Relaxed structures: F-43m InSb(100) on P-3m1 La2O3(0001)

6 cells of InSb(100) on 10 of La2O3(0001), with [010] along [1-100]; the film is strained by +4.1% and +0.2% in the plane and −2.4% along its normal. The learned potential PET-MAD placed the film on the substrate, for up to three pairs of terminations. DFT then relaxed up to 6 Å on each side of the interface, with the rest of the substrate held and the rest of the film rigid, and the same atoms of each slab alone.

The strained slab of F-43m InSb(100) alone (42 In and 42 Sb atoms), relaxed in r2SCAN+rVV10:
84
Lattice="0 6.7967 0 -19.6205 0 0 0 0 33.6" pbc="T T F"
Sb -14.994 2.755 7.129
Sb -8.453 2.755 7.127
Sb -1.913 2.756 7.126
In -13.113 4.682 7.052
In -6.573 4.681 7.05
In -0.033 4.682 7.051
Sb -17.777 6.611 7.128
Sb -11.236 6.61 7.13
Sb -4.696 6.61 7.127
In -13.118 1.282 8.819
In -6.577 1.281 8.817
In -0.038 1.282 8.818
In -16.388 4.68 8.838
In -9.847 4.679 8.839
In -3.307 4.68 8.838
Sb -18.028 2.978 10.447
Sb -11.488 2.979 10.447
Sb -4.948 2.979 10.447
Sb -14.746 6.378 10.447
Sb -8.205 6.378 10.447
Sb -1.665 6.378 10.447
In -16.388 1.278 12.026
In -9.848 1.278 12.026
In -3.308 1.278 12.026
In -13.118 4.677 12.026
In -6.578 4.677 12.026
In -0.038 4.677 12.026
Sb -14.753 2.977 13.618
Sb -8.213 2.977 13.618
Sb -1.673 2.977 13.618
Sb -18.023 6.376 13.618
Sb -11.483 6.376 13.618
Sb -4.943 6.376 13.618
In -13.118 1.278 15.21
In -6.578 1.278 15.21
In -0.038 1.278 15.21
In -16.388 4.677 15.21
In -9.848 4.677 15.21
In -3.308 4.677 15.21
Sb -18.023 2.977 16.802
Sb -11.483 2.977 16.802
Sb -4.943 2.977 16.802
Sb -14.753 6.376 16.802
Sb -8.213 6.376 16.802
Sb -1.673 6.376 16.802
In -16.388 1.278 18.395
In -9.848 1.278 18.395
In -3.308 1.278 18.395
In -13.118 4.677 18.395
In -6.578 4.677 18.395
In -0.038 4.677 18.395
Sb -14.753 2.977 19.986
Sb -8.213 2.977 19.986
Sb -1.673 2.977 19.986
Sb -18.023 6.376 19.986
Sb -11.483 6.376 19.986
Sb -4.943 6.376 19.986
In -13.118 1.278 21.579
In -6.578 1.278 21.579
In -0.038 1.278 21.579
In -16.388 4.677 21.579
In -9.848 4.677 21.579
In -3.308 4.677 21.579
Sb -18.012 2.984 23.156
Sb -11.472 2.984 23.156
Sb -4.931 2.984 23.156
Sb -14.763 6.369 23.153
Sb -8.223 6.369 23.153
Sb -1.683 6.369 23.153
In -16.39 1.272 24.776
In -9.85 1.272 24.776
In -3.31 1.272 24.776
In -13.125 4.671 24.767
In -6.585 4.671 24.767
In -0.045 4.671 24.767
Sb -14.514 2.737 26.437
Sb -7.974 2.737 26.437
Sb -1.433 2.737 26.437
In -16.401 4.663 26.361
In -9.861 4.663 26.361
In -3.321 4.663 26.361
Sb -18.27 6.605 26.433
Sb -11.73 6.605 26.433
Sb -5.19 6.605 26.433

The interface (42 In, 60 La, 90 O and 42 Sb atoms), relaxed in r2SCAN+rVV10:
234
Lattice="0 6.7967 0 -19.6205 0 0 0 0 53.76" pbc="T T F"
O -15.698 2.262 6.632
O -11.774 2.262 6.632
O -7.849 2.262 6.632
O -3.925 2.262 6.632
O -0.001 2.262 6.632
O -17.66 5.66 6.632
O -13.736 5.66 6.632
O -9.812 5.66 6.632
O -5.888 5.66 6.632
O -1.963 5.66 6.632
La -17.661 1.127 7.26
La -13.737 1.127 7.26
La -9.813 1.127 7.26
La -5.889 1.127 7.26
La -1.965 1.127 7.26
La -15.699 4.525 7.26
La -11.775 4.525 7.26
La -7.851 4.525 7.26
La -3.927 4.525 7.26
La -0.003 4.525 7.26
O -19.618 0.007 8.795
O -15.694 0.007 8.795
O -11.77 0.007 8.795
O -7.846 0.007 8.795
O -3.922 0.007 8.795
O -17.656 3.405 8.795
O -13.732 3.405 8.795
O -9.808 3.405 8.795
O -5.883 3.405 8.795
O -1.959 3.405 8.795
La -15.699 2.263 10.289
La -11.775 2.263 10.289
La -7.851 2.263 10.289
La -3.927 2.263 10.289
La -0.003 2.263 10.289
La -17.661 5.662 10.289
La -13.737 5.662 10.289
La -9.813 5.662 10.289
La -5.889 5.662 10.289
La -1.965 5.662 10.289
O -17.656 1.134 10.963
O -13.732 1.134 10.963
O -9.808 1.134 10.963
O -5.884 1.134 10.963
O -1.96 1.134 10.963
O -19.619 4.532 10.963
O -15.694 4.532 10.963
O -11.77 4.532 10.963
O -7.846 4.532 10.963
O -3.922 4.532 10.963
O -15.696 2.266 12.728
O -11.772 2.266 12.728
O -7.848 2.266 12.728
O -3.924 2.266 12.728
O 0 2.266 12.728
O -17.659 5.664 12.728
O -13.734 5.664 12.728
O -9.81 5.664 12.728
O -5.886 5.664 12.728
O -1.962 5.664 12.728
La -17.659 1.133 13.387
La -13.734 1.133 13.387
La -9.81 1.133 13.387
La -5.886 1.133 13.387
La -1.962 1.133 13.387
La -15.696 4.531 13.387
La -11.772 4.531 13.387
La -7.848 4.531 13.387
La -3.924 4.531 13.387
La 0 4.531 13.387
O -15.696 0 14.877
O -11.772 0 14.877
O -7.848 0 14.877
O -3.924 0 14.877
O 0 0 14.877
O -17.659 3.398 14.877
O -13.734 3.398 14.877
O -9.81 3.398 14.877
O -5.886 3.398 14.877
O -1.962 3.398 14.877
La -15.696 2.266 16.368
La -11.772 2.266 16.368
La -7.848 2.266 16.368
La -3.924 2.266 16.368
La 0 2.266 16.368
La -17.659 5.664 16.368
La -13.734 5.664 16.368
La -9.81 5.664 16.368
La -5.886 5.664 16.368
La -1.962 5.664 16.368
O -17.659 1.133 17.026
O -13.734 1.133 17.026
O -9.81 1.133 17.026
O -5.886 1.133 17.026
O -1.962 1.133 17.026
O -15.696 4.531 17.026
O -11.772 4.531 17.026
O -7.848 4.531 17.026
O -3.924 4.531 17.026
O 0 4.531 17.026
O -15.732 2.246 18.711
O -3.924 2.232 18.761
O -11.76 2.331 18.815
O -7.789 2.273 18.79
O -0.031 2.322 18.8
O -13.742 5.638 18.845
O -5.834 5.652 18.825
O -1.944 5.643 18.921
O -9.811 5.687 18.891
O -17.7 5.636 18.971
La -5.894 1.123 19.459
La -17.658 1.179 19.455
La -13.733 1.165 19.464
La -9.809 1.2 19.502
La -1.971 1.152 19.491
La -15.654 4.447 19.462
La -3.936 4.448 19.481
La -7.848 4.543 19.464
La -0.009 4.511 19.516
La -11.781 4.557 19.544
O -7.661 0.008 20.913
O -11.893 0.23 20.887
O -14.028 3.236 20.872
O -9.575 3.358 20.85
O -15.735 0.049 21.039
O -17.492 3.131 21.03
O -0.056 0.452 21.062
O -2.309 3.209 21.131
O -5.649 3.355 21.068
O -3.809 6.77 21.177
O -0.014 4.602 22.097
O -11.856 4.511 22.212
La -9.759 5.594 22.341
La -17.554 5.694 22.264
La -11.772 2.173 22.463
La -19.553 2.28 22.506
La -15.671 2.308 22.537
La -7.838 2.282 22.476
La -5.904 5.748 22.467
La -2.004 5.701 22.472
La -13.754 5.778 22.459
La -3.957 2.284 22.634
O -9.737 1.029 22.758
O -7.753 4.562 22.933
O -13.762 1.184 23.121
O -15.674 4.615 23.079
O -5.891 1.15 23.202
O -17.642 0.995 23.377
O -1.914 1.003 23.475
O -4.033 4.64 23.608
Sb -10.23 3.735 25.037
Sb -1.314 3.922 25.43
Sb -17.409 4.357 25.362
In -11.487 6.543 25.407
In -17.999 0.434 25.464
In -1.17 1.068 25.551
In -3.951 4.754 25.773
In -8.316 2.508 26.497
In -15.046 3.607 26.785
Sb -12.316 4.089 27.024
Sb -3.277 0.357 27.257
Sb -15.927 0.968 27.334
Sb -6.15 3.948 27.377
Sb -9.619 0.346 27.545
Sb -19.213 4.224 27.601
In -14.484 5.653 28.872
In -11.222 2.232 28.982
In -4.655 2.205 29.017
In -17.765 2.194 29.063
In -7.87 5.579 29.058
In -1.546 5.814 29.051
Sb -19.432 0.572 30.619
Sb -12.892 0.572 30.619
Sb -6.352 0.572 30.619
Sb -16.162 3.971 30.619
Sb -9.622 3.971 30.619
Sb -3.082 3.971 30.619
In -14.527 2.272 32.212
In -7.987 2.272 32.212
In -1.446 2.272 32.212
In -17.797 5.67 32.212
In -11.257 5.67 32.212
In -4.717 5.67 32.212
Sb -16.162 0.572 33.804
Sb -9.622 0.572 33.804
Sb -3.082 0.572 33.804
Sb -19.432 3.971 33.804
Sb -12.892 3.971 33.804
Sb -6.352 3.971 33.804
In -17.797 2.272 35.396
In -11.257 2.272 35.396
In -4.717 2.272 35.396
In -14.527 5.67 35.396
In -7.987 5.67 35.396
In -1.446 5.67 35.396
Sb -19.432 0.572 36.988
Sb -12.892 0.572 36.988
Sb -6.352 0.572 36.988
Sb -16.162 3.971 36.988
Sb -9.622 3.971 36.988
Sb -3.082 3.971 36.988
In -14.527 2.272 38.58
In -7.987 2.272 38.58
In -1.446 2.272 38.58
In -17.797 5.67 38.58
In -11.257 5.67 38.58
In -4.717 5.67 38.58
Sb -16.162 0.572 40.172
Sb -9.622 0.572 40.172
Sb -3.082 0.572 40.172
Sb -19.432 3.971 40.172
Sb -12.892 3.971 40.172
Sb -6.352 3.971 40.172
In -17.79 2.247 41.754
In -11.25 2.247 41.754
In -4.709 2.247 41.754
In -14.536 5.69 41.753
In -7.996 5.69 41.753
In -1.456 5.69 41.753
Sb -16.168 3.975 43.348
Sb -9.627 3.975 43.348
Sb -3.087 3.975 43.348
Sb -19.441 0.574 43.393
Sb -12.901 0.574 43.393
Sb -6.361 0.574 43.393
In -14.126 2.694 44.843
In -7.586 2.694 44.843
In -1.046 2.694 44.843
In -18.225 5.248 44.832
In -11.685 5.248 44.832
In -5.144 5.248 44.832
Sb -19.395 3.934 46.936
Sb -12.855 3.934 46.936
Sb -6.315 3.934 46.936

The strained slab of F-43m InSb(100) alone (42 In and 42 Sb atoms), relaxed in r2SCAN+rVV10:
84
Lattice="0 6.7967 0 -19.6205 0 0 0 0 38.4" pbc="T T F"
Sb -9.893 3.58 7.846
Sb -1.879 3.801 7.991
Sb -18.655 4.247 8.764
In -8.21 2.669 9.743
In -18.498 0.046 9.853
In -1.111 1.802 9.867
In -3.698 4.898 9.872
In -10.644 5.267 9.863
In -15.654 3.443 10.075
Sb -15.982 0.613 11.095
Sb -12.838 3.972 11.132
Sb -6.104 3.961 11.166
Sb -3.103 0.456 11.301
Sb -9.402 0.586 11.281
Sb -19.379 3.767 11.489
In -11.172 2.33 12.812
In -14.351 5.679 12.827
In -17.481 2.176 12.918
In -4.608 2.283 12.906
In -7.768 5.666 12.861
In -1.318 5.732 12.889
Sb -19.273 0.588 14.473
Sb -12.733 0.588 14.473
Sb -6.193 0.588 14.473
Sb -16.003 3.986 14.473
Sb -9.463 3.986 14.473
Sb -2.923 3.986 14.473
In -14.368 2.287 16.064
In -7.828 2.287 16.064
In -1.288 2.287 16.064
In -17.638 5.685 16.064
In -11.098 5.685 16.064
In -4.558 5.685 16.064
Sb -16.003 0.588 17.657
Sb -9.463 0.588 17.657
Sb -2.923 0.588 17.657
Sb -19.273 3.986 17.657
Sb -12.733 3.986 17.657
Sb -6.193 3.986 17.657
In -17.638 2.287 19.249
In -11.098 2.287 19.249
In -4.558 2.287 19.249
In -14.368 5.685 19.249
In -7.828 5.685 19.249
In -1.288 5.685 19.249
Sb -19.273 0.588 20.841
Sb -12.733 0.588 20.841
Sb -6.193 0.588 20.841
Sb -16.003 3.986 20.841
Sb -9.463 3.986 20.841
Sb -2.923 3.986 20.841
In -14.368 2.287 22.433
In -7.828 2.287 22.433
In -1.288 2.287 22.433
In -17.638 5.685 22.433
In -11.098 5.685 22.433
In -4.558 5.685 22.433
Sb -16.003 0.588 24.025
Sb -9.463 0.588 24.025
Sb -2.923 0.588 24.025
Sb -19.273 3.986 24.025
Sb -12.733 3.986 24.025
Sb -6.193 3.986 24.025
In -17.631 2.262 25.607
In -11.091 2.262 25.607
In -4.551 2.262 25.607
In -14.377 5.705 25.606
In -7.837 5.705 25.606
In -1.297 5.705 25.606
Sb -19.282 0.589 27.246
Sb -12.742 0.589 27.246
Sb -6.202 0.589 27.246
Sb -16.009 3.99 27.201
Sb -9.469 3.99 27.201
Sb -2.929 3.99 27.201
In -13.968 2.71 28.696
In -7.428 2.71 28.696
In -0.887 2.71 28.696
In -18.066 5.263 28.685
In -11.526 5.263 28.685
In -4.986 5.263 28.685
Sb -19.236 3.95 30.789
Sb -12.696 3.95 30.789
Sb -6.156 3.95 30.789
